Relaxed structures from a DFT study of Sn at the Σ3 (111)[1-10] symmetric tilt grain boundary in bcc Mo

They can include metastable forms and reference structures, such as a clean host or a free molecule. Learned potentials proposed many of the starting structures, and made any amorphous part.

A bicrystal and its third vector (Mo119Sn), relaxed in r2SCAN:
120
Lattice="8.9117 0 -0.0002 4.4559 7.7178 0.0001 -0.0005 0.0007 27.896" pbc="T T T"
Mo 3.342 1.928 0.006
Mo 7.798 1.928 0.006
Mo 5.569 5.787 0.006
Mo 10.026 5.787 0.006
Mo 1.114 0.641 1.226
Mo 5.569 0.641 1.226
Mo 3.341 4.499 1.226
Mo 7.797 4.499 1.226
Mo 5.57 3.213 1.929
Mo 10.024 3.213 1.929
Mo 7.797 7.071 1.929
Mo 12.253 7.072 1.93
Mo 3.341 1.927 2.868
Mo 7.797 1.924 2.867
Mo 5.567 5.787 2.867
Mo 10.027 5.787 2.867
Mo 1.114 0.641 3.796
Mo 5.568 0.641 3.796
Mo 3.341 4.498 3.796
Mo 7.797 4.499 3.797
Mo 5.57 3.214 4.683
Mo 10.024 3.214 4.683
Mo 7.797 7.071 4.683
Mo 12.253 7.072 4.686
Mo 3.341 1.927 5.588
Mo 7.797 1.924 5.585
Mo 5.568 5.787 5.585
Mo 10.027 5.787 5.585
Mo 1.116 0.642 6.512
Mo 5.567 0.642 6.512
Mo 3.341 4.496 6.512
Mo 7.797 4.499 6.512
Mo 5.571 3.214 7.417
Mo 10.024 3.214 7.417
Mo 7.797 7.07 7.417
Mo 12.253 7.072 7.426
Mo 3.341 1.927 8.333
Mo 7.797 1.923 8.338
Mo 5.566 5.787 8.338
Mo 10.029 5.787 8.338
Mo 1.117 0.643 9.249
Mo 5.566 0.642 9.249
Mo 3.341 4.495 9.249
Mo 7.797 4.499 9.245
Mo 5.582 3.22 10.124
Mo 10.013 3.22 10.124
Mo 7.797 7.058 10.124
Mo 12.253 7.072 10.146
Mo 3.342 1.927 11.066
Mo 7.797 1.919 11.064
Mo 5.563 5.789 11.064
Mo 10.031 5.789 11.065
Mo 1.105 0.636 11.989
Mo 5.577 0.636 11.989
Mo 3.341 4.508 11.99
Mo 7.797 4.5 11.995
Mo 5.617 3.24 12.7
Mo 9.977 3.24 12.7
Mo 7.797 7.018 12.701
Mo 12.253 7.072 12.721
Sn 3.341 1.929 13.954
Mo 7.797 1.894 13.954
Mo 5.539 5.805 13.954
Mo 10.055 5.805 13.954
Mo 5.616 3.244 15.206
Mo 9.977 3.244 15.206
Mo 7.797 7.02 15.207
Mo 12.253 7.076 15.186
Mo 1.105 0.64 15.917
Mo 5.577 0.64 15.917
Mo 3.341 4.512 15.918
Mo 7.797 4.503 15.912
Mo 3.341 1.931 16.842
Mo 7.797 1.924 16.843
Mo 5.563 5.793 16.843
Mo 10.031 5.793 16.843
Mo 5.581 3.224 17.784
Mo 10.013 3.224 17.784
Mo 7.797 7.062 17.784
Mo 12.253 7.076 17.761
Mo 1.117 0.646 18.658
Mo 5.565 0.646 18.658
Mo 3.341 4.499 18.658
Mo 7.797 4.503 18.662
Mo 3.341 1.931 19.575
Mo 7.797 1.927 19.569
Mo 5.566 5.791 19.569
Mo 10.028 5.791 19.569
Mo 5.571 3.218 20.49
Mo 10.023 3.218 20.49
Mo 7.797 7.074 20.49
Mo 12.253 7.076 20.481
Mo 1.116 0.646 21.395
Mo 5.566 0.646 21.395
Mo 3.341 4.5 21.395
Mo 7.797 4.503 21.395
Mo 3.341 1.931 22.319
Mo 7.797 1.928 22.323
Mo 5.567 5.791 22.323
Mo 10.027 5.791 22.323
Mo 5.57 3.217 23.224
Mo 10.024 3.218 23.224
Mo 7.797 7.075 23.224
Mo 12.253 7.076 23.221
Mo 1.114 0.645 24.112
Mo 5.568 0.645 24.112
Mo 3.341 4.502 24.112
Mo 7.797 4.503 24.11
Mo 3.341 1.931 25.04
Mo 7.797 1.928 25.041
Mo 5.567 5.791 25.04
Mo 10.027 5.791 25.04
Mo 5.57 3.217 25.978
Mo 10.024 3.217 25.978
Mo 7.797 7.075 25.978
Mo 12.253 7.076 25.977
Mo 1.113 0.644 26.681
Mo 5.569 0.644 26.681
Mo 3.341 4.503 26.681
Mo 7.797 4.503 26.681

A bicrystal and its third vector (Mo59Sn), relaxed in r2SCAN:
60
Lattice="4.4559 0 -0.0017 0 7.7178 0.0066 -0.0108 0.0237 27.9341" pbc="T T T"
Mo 3.343 1.933 0.007
Mo 1.114 5.789 0.009
Mo 1.106 0.668 1.226
Mo 3.335 4.527 1.227
Mo 1.107 3.24 1.933
Mo 3.334 7.098 1.931
Mo 3.334 1.955 2.867
Mo 1.106 5.816 2.869
Mo 1.106 0.669 3.794
Mo 3.334 4.527 3.796
Mo 1.106 3.242 4.684
Mo 3.334 7.1 4.686
Mo 3.333 1.955 5.587
Mo 1.106 5.817 5.585
Mo 1.106 0.673 6.512
Mo 3.334 4.527 6.514
Mo 1.106 3.245 7.418
Mo 3.333 7.097 7.424
Mo 3.333 1.951 8.332
Mo 1.106 5.819 8.335
Mo 1.105 0.673 9.249
Mo 3.333 4.526 9.247
Mo 1.105 3.257 10.12
Mo 3.333 7.09 10.144
Mo 3.333 1.942 11.057
Mo 1.105 5.821 11.056
Mo 1.106 0.661 11.991
Mo 3.333 4.526 11.994
Mo 1.104 3.305 12.693
Mo 3.333 7.045 12.721
Sn 3.332 1.937 13.974
Mo 1.104 5.851 13.975
Mo 3.33 7.041 15.23
Mo 1.103 3.3 15.26
Mo 1.102 0.656 15.956
Mo 3.33 4.522 15.954
Mo 3.33 1.938 16.891
Mo 1.102 5.816 16.894
Mo 1.102 3.251 17.831
Mo 3.33 7.086 17.807
Mo 1.102 0.669 18.699
Mo 3.33 4.522 18.7
Mo 3.33 1.947 19.617
Mo 1.102 5.816 19.616
Mo 1.102 3.241 20.533
Mo 3.33 7.093 20.528
Mo 1.102 0.669 21.436
Mo 3.33 4.525 21.434
Mo 3.33 1.95 22.361
Mo 1.102 5.813 22.367
Mo 1.101 3.239 23.267
Mo 3.329 7.098 23.264
Mo 1.101 0.667 24.154
Mo 3.329 4.525 24.152
Mo 3.329 1.952 25.081
Mo 1.101 5.814 25.082
Mo 1.1 3.241 26.02
Mo 3.328 7.099 26.021
Mo 1.101 0.667 26.721
Mo 3.328 4.527 26.721

A bicrystal and its third vector (Mo29Sn), relaxed in r2SCAN:
30
Lattice="4.4559 0 -0.0004 2.2279 3.8589 0.0007 -0.0028 0.0069 27.9869" pbc="T T T"
Mo 3.34 1.931 0.008
Mo 1.11 0.65 1.228
Mo 5.566 3.224 1.927
Mo 3.337 1.938 2.869
Mo 1.11 0.651 3.792
Mo 5.565 3.224 4.685
Mo 3.337 1.938 5.585
Mo 1.109 0.652 6.513
Mo 5.565 3.224 7.418
Mo 3.337 1.938 8.326
Mo 1.109 0.652 9.249
Mo 5.565 3.224 10.137
Mo 3.337 1.938 11.035
Mo 1.109 0.651 12.006
Mo 5.565 3.224 12.682
Sn 3.337 1.937 14.002
Mo 5.565 3.224 15.322
Mo 1.109 0.651 15.998
Mo 3.337 1.937 16.969
Mo 5.565 3.224 17.867
Mo 1.11 0.651 18.755
Mo 3.338 1.937 19.678
Mo 5.565 3.224 20.586
Mo 1.11 0.651 21.491
Mo 3.338 1.937 22.419
Mo 5.565 3.224 23.32
Mo 1.109 0.652 24.212
Mo 3.337 1.938 25.135
Mo 5.565 3.225 26.077
Mo 1.109 0.653 26.777
